Relaxed crystal structures

PbNiO3 (R3c), relaxed in r2SCAN+U+rVV10:
{"group": "R3c", "cell": {"a": 5.369, "c": 14.055}, "sites": [["Pb", "6a", 0, 0, 0.2864], ["Ni", "6a", 0, 0, -0.0002], ["O", "18b", 0.0517, 0.3556, 0.0693]]}

NiTeO4 (P21/c), relaxed in r2SCAN+U+rVV10:
{"group": "P2_1/c", "cell": {"a": 6.098, "b": 4.633, "c": 5.561, "beta": 123.6}, "sites": [["Ni", "2a", 0, 0, 0], ["Te", "2b", 0.5, 0, 0], ["O", "4e", 0.1754, 0.3139, 0.3151], ["O", "4e", 0.6504, 0.2775, 0.3229]]}

NaNiO2 (C2/m), relaxed in r2SCAN+U+rVV10:
{"group": "C2/m", "cell": {"a": 5.313, "b": 2.824, "c": 5.542, "beta": 110.83}, "sites": [["Ni", "2a", 0, 0, 0], ["Na", "2d", 0, 0.5, 0.5], ["O", "4i", 0.2856, 0, 0.8017]]}

CdNi2O4 (I41/amd), relaxed in r2SCAN+U+rVV10:
{"group": "I4_1/amd", "origin": 2, "cell": {"a": 5.711, "c": 9.324}, "sites": [["Cd", "4a", 0, 0.75, 0.125], ["Ni", "8d", 0, 0, 0.5], ["O", "16h", 0, 0.466, 0.2723]]}

LiNiO2 (I41/amd), relaxed in r2SCAN+U+rVV10:
{"group": "I4_1/amd", "origin": 2, "cell": {"a": 5.579, "c": 8.483}, "sites": [["Li", "8c", 0, 0, 0], ["Ni", "8d", 0, 0, 0.5], ["O", "16h", 0, 0.4786, 0.2509]]}

NaNiO2 (C2/m), relaxed in HSE06+D3:
{"group": "C2/m", "cell": {"a": 5.261, "b": 2.785, "c": 5.501, "beta": 110.74}, "sites": [["Ni", "2a", 0, 0, 0], ["Na", "2d", 0, 0.5, 0.5], ["O", "4i", 0.287, 0, 0.8027]]}

Ni2CrO5 (I41/amd), relaxed in r2SCAN+U+rVV10:
{"group": "I4_1/amd", "origin": 2, "cell": {"a": 5.483, "c": 12.205}, "sites": [["Ni", "8c", 0, 0, 0], ["Cr", "4b", 0, 0.25, 0.375], ["O", "4a", 0, 0.75, 0.125], ["O", "16h", 0, 0.5012, 0.3014]]}

NiO(OH) (Pmn21), relaxed in r2SCAN+U+rVV10:
{"group": "Pmn2_1", "cell": {"a": 2.884, "b": 4.23, "c": 4.803}, "sites": [["Ni", "2a", 0, 0.2602, 0], ["O", "2a", 0, 0.4944, 0.3523], ["O", "2a", 0, 0.0044, 0.6464], ["H", "2a", 0, 0.2023, 0.519]]}

Ni(OH)2 (Pmn21), relaxed in r2SCAN+U+rVV10:
{"group": "Pmn2_1", "cell": {"a": 3.102, "b": 5.253, "c": 4.51}, "sites": [["Ni", "2a", 0, 0.2332, 0], ["O", "2a", 0, 0.5701, 0.2808], ["O", "2a", 0, 0.9079, 0.756], ["H", "2a", 0, 0.4586, 0.4524], ["H", "2a", 0, 0.7978, 0.9283]]}

Ni(OH)2 (Cm), relaxed in r2SCAN+rVV10:
{"group": "Cm", "cell": {"a": 5.896, "b": 9.534, "c": 2.994, "beta": 119.53}, "sites": [["Ni", "4b", 0, 0.1427, 0], ["O", "2a", 0.8716, 0, 0.3812], ["O", "2a", 0.3153, 0, 0.3367], ["O", "4b", 0.1433, 0.2623, 0.6398], ["H", "2a", 0.6837, 0, 0.219], ["H", "2a", 0.3339, 0, 0.6772], ["H", "4b", 0.0244, 0.3426, 0.5191]]}

Ni(OH)2 (Cm), relaxed in r2SCAN+U+rVV10:
{"group": "Cm", "cell": {"a": 5.93, "b": 9.561, "c": 3.005, "beta": 119.61}, "sites": [["Ni", "4b", 0, 0.1431, 0], ["O", "2a", 0.8715, 0, 0.3809], ["O", "2a", 0.3139, 0, 0.3359], ["O", "4b", 0.1422, 0.2631, 0.6391], ["H", "2a", 0.6847, 0, 0.2182], ["H", "2a", 0.334, 0, 0.6763], ["H", "4b", 0.0244, 0.3433, 0.5191]]}
